Relaxed crystal structures

CaCuZn4 (P-6m2), relaxed in r2SCAN:
{"group": "P-6m2", "cell": {"a": 5.257, "c": 4.15}, "sites": [["Ca", "1a", 0, 0, 0], ["Cu", "1c", "1/3", "2/3", 0], ["Zn", "1e", "2/3", "1/3", 0], ["Zn", "3k", 0.4976, 0.5024, 0.5]]}

CaCu3Zn2 (Cmmm), relaxed in PBEsol:
{"group": "Cmmm", "cell": {"a": 5.18, "b": 8.768, "c": 4.052}, "sites": [["Ca", "2a", 0, 0, 0], ["Cu", "4i", 0, 0.3373, 0], ["Cu", "2c", 0.5, 0, 0.5], ["Zn", "4f", 0.25, 0.25, 0.5]]}

CaCu3Zn2 (P6/mmm), relaxed in PBEsol:
{"group": "P6/mmm", "cell": {"a": 5.158, "c": 3.992}, "sites": [["Ca", "1a", 0, 0, 0], ["Zn", "2c", "1/3", "2/3", 0], ["Cu", "3g", 0.5, 0, 0.5]]}

CaCu4Al (Cmmm), relaxed in PBEsol:
{"group": "Cmmm", "cell": {"a": 5.121, "b": 8.735, "c": 4.052}, "sites": [["Ca", "2a", 0, 0, 0], ["Cu", "4i", 0, 0.3332, 0], ["Al", "2c", 0.5, 0, 0.5], ["Cu", "4f", 0.25, 0.25, 0.5]]}

Ca2Cu12Al5 (R-3m), relaxed in r2SCAN:
{"group": "R-3m", "cell": {"a": 8.655, "c": 12.722}, "sites": [["Ca", "6c", 0, 0, 0.3514], ["Al", "6c", 0, 0, 0.0989], ["Al", "9d", 0.5, 0, 0.5], ["Cu", "18f", 0.2916, 0, 0], ["Cu", "18h", 0.503, 0.497, 0.1523]]}

CaCu3Zn2 (Cccm), relaxed in r2SCAN:
{"group": "Cccm", "cell": {"a": 5.128, "b": 8.965, "c": 8.148}, "sites": [["Ca", "4a", 0, 0, 0.25], ["Cu", "8h", 0, 0.332, 0.25], ["Zn", "4d", 0, 0.5, 0], ["Cu", "4e", 0.25, 0.25, 0], ["Zn", "4f", 0.25, 0.75, 0]]}

CaCu3Zn2 (Amm2), relaxed in r2SCAN:
{"group": "Amm2", "cell": {"a": 4.061, "b": 5.133, "c": 8.986}, "sites": [["Ca", "2a", 0, 0, 0], ["Cu", "2a", 0, 0, 0.3272], ["Zn", "2a", 0, 0, 0.6732], ["Zn", "2b", 0.5, 0, 0.4939], ["Cu", "4e", 0.5, 0.248, 0.2474]]}
